Relaxed point defects in HgCdSeS (R3m)

Each is one defect in a periodic cell, named by the atoms that it adds and removes. Nearby atoms may have rearranged, and its site needn't be the most stable one. Unless it was free, the lattice is the bulk crystal's, which may come from another functional.

One interstitial H atom (Cd12HHg12S12Se12, charge +1), loosely relaxed in HSE06:
49
Lattice="-8.5252 2.461 -6.9658 -2.1313 -8.6135 -6.9658 -10.6565 1.2305 6.9658" pbc="T T T"
H -10.682 -6.152 -12.374
S -10.659 -6.156 -11.023
Cd -10.651 -3.546 -10.526
Se -4.337 -7.338 -7.974
Se -8.521 -0.103 -7.979
Se -14.924 -3.692 -7.938
Se -10.649 -3.686 -7.895
Se -6.377 -3.685 -7.949
Hg -17.037 -4.984 -6.978
Hg -12.818 -4.911 -6.957
Hg -8.503 -4.916 -6.978
Hg -14.949 -1.249 -6.953
Hg -10.734 -1.231 -6.931
S -17.055 -4.901 -4.426
S -12.774 -4.929 -4.393
S -8.477 -4.899 -4.42
S -4.253 -4.911 -4.402
S -19.163 -1.255 -4.428
S -14.902 -1.225 -4.401
S -10.646 -1.243 -4.385
S -6.375 -1.234 -4.402
S -12.79 2.47 -4.385
Cd -14.941 -6.124 -3.689
Cd -10.599 -6.125 -3.72
Cd -12.791 -2.48 -3.661
Cd -4.245 -2.455 -3.656
Cd -14.933 1.23 -3.66
Cd -6.383 -6.145 -3.634
Cd -17.026 -2.452 -3.644
Cd -8.509 -2.463 -3.634
Cd -6.261 1.158 -3.565
Cd -10.798 1.145 -3.547
Se -10.576 -6.109 -1.04
Se -8.528 -2.469 -0.973
Se -4.28 -2.472 -0.986
Se -12.79 -2.43 -0.99
Se -14.891 1.211 -0.989
Se -10.643 1.234 -0.923
Se -6.379 1.228 -0.932
Hg -10.704 -3.651 -0.015
Hg -14.896 -3.65 0.008
Hg -4.292 -0.066 0.035
Hg -16.997 -0.007 0.01
Hg -12.776 0.005 0.041
Hg -8.524 -0.033 0.009
S -12.767 0.007 2.591
S -8.521 0.007 2.572
Cd -10.639 -1.274 3.272
Hg -10.65 1.22 6.083

One interstitial H atom (Cd12HHg12S12Se12, atomic moments summing to 0.6 μB), relaxed in HSE06:
49
Lattice="-8.5252 2.461 -6.9658 -2.1313 -8.6135 -6.9658 -10.6565 1.2305 6.9658" pbc="T T T"
H -10.683 -6.146 -12.383
S -10.663 -6.157 -11.039
Cd -10.654 -3.543 -10.519
Se -4.343 -7.33 -7.967
Se -8.517 -0.111 -7.971
Se -14.921 -3.687 -7.935
Se -10.646 -3.683 -7.883
Se -6.376 -3.685 -7.946
Hg -17.027 -4.977 -6.984
Hg -12.811 -4.906 -6.961
Hg -8.497 -4.913 -6.979
Hg -14.939 -1.244 -6.956
Hg -10.724 -1.222 -6.935
S -17.059 -4.905 -4.431
S -12.778 -4.933 -4.4
S -8.485 -4.904 -4.423
S -4.26 -4.916 -4.405
S -19.167 -1.256 -4.432
S -14.909 -1.229 -4.405
S -10.652 -1.247 -4.39
S -6.384 -1.239 -4.405
S -12.796 2.466 -4.39
Cd -14.942 -6.129 -3.687
Cd -10.605 -6.129 -3.711
Cd -12.796 -2.482 -3.658
Cd -4.249 -2.459 -3.651
Cd -14.937 1.227 -3.657
Cd -6.387 -6.149 -3.629
Cd -17.031 -2.455 -3.641
Cd -8.514 -2.466 -3.629
Cd -6.261 1.152 -3.559
Cd -10.802 1.141 -3.543
Se -10.569 -6.105 -1.027
Se -8.521 -2.467 -0.969
Se -4.278 -2.471 -0.983
Se -12.788 -2.429 -0.989
Se -14.89 1.213 -0.988
Se -10.642 1.235 -0.912
Se -6.375 1.229 -0.923
Hg -14.893 -3.641 0.008
Hg -10.693 -3.645 -0.02
Hg -4.281 -0.063 0.031
Hg -16.988 -0.008 0.009
Hg -12.776 0.005 0.034
Hg -8.516 -0.029 0.004
S -12.773 0.003 2.583
S -8.526 0.005 2.565
Cd -10.643 -1.273 3.276
Hg -10.653 1.22 6.071

One interstitial H atom (Cd12HHg12S12Se12, charge -1), relaxed in HSE06:
49
Lattice="-8.5252 2.461 -6.9658 -2.1313 -8.6135 -6.9658 -10.6565 1.2305 6.9658" pbc="T T T"
S -10.882 -6.047 -11.122
Cd -10.729 -3.613 -10.555
Se -14.903 -3.68 -7.971
Se -6.34 -3.702 -7.963
Se -8.584 -0.08 -8.046
Se -10.664 -3.644 -7.891
Se -4.009 -7.541 -7.844
Hg -8.513 -4.944 -7.088
Hg -4.269 -5.063 -7.028
Hg -12.79 -4.94 -7.004
Hg -6.467 -1.233 -6.961
Hg -17.045 -4.89 -6.914
Hg -10.712 -1.181 -6.923
S -8.533 -4.917 -4.496
S -16.934 -4.892 -4.357
S -12.789 -4.897 -4.417
S -4.304 -4.888 -4.436
S -19.206 -1.254 -4.441
S -6.442 -1.31 -4.4
S -14.936 -1.196 -4.43
S -10.7 -1.191 -4.367
S -12.881 2.498 -4.445
Cd -6.468 1.273 -3.968
Cd -10.656 -6.136 -3.725
Cd -6.423 -6.127 -3.672
Cd -8.581 -2.492 -3.663
Cd -17.055 -2.442 -3.658
Cd -14.99 1.258 -3.671
Cd -4.303 -2.46 -3.64
Cd -12.824 -2.448 -3.649
Cd -10.813 1.275 -3.562
Cd -14.863 -6.156 -3.54
Se -6.314 1.246 -1.157
Se -10.553 -6.07 -1.091
Se -12.832 -2.436 -0.982
Se -8.543 -2.421 -0.998
Se -4.293 -2.425 -0.975
Se -14.977 1.271 -1.002
Se -10.701 1.195 -0.905
Hg -10.699 -3.676 -0.055
Hg -8.42 0.076 -0.11
Hg -4.195 0.081 -0.069
Hg -6.437 -3.685 -0.042
Hg -12.908 0.017 0.015
Hg -18.804 3.488 0.213
H -17.268 2.654 1.015
S -8.568 0.018 2.484
S -12.829 0.014 2.576
Cd -10.693 -1.251 3.234
